Relaxed crystal structures

HoSeBr (Pmmn), relaxed in r2SCAN+D4:
{"group": "Pmmn", "origin": 2, "cell": {"a": 4.081, "b": 5.595, "c": 8.056}, "sites": [["Ho", "2a", 0.25, 0.25, 0.1421], ["Se", "2b", 0.25, 0.75, 0.1038], ["Br", "2b", 0.25, 0.75, 0.6213]]}
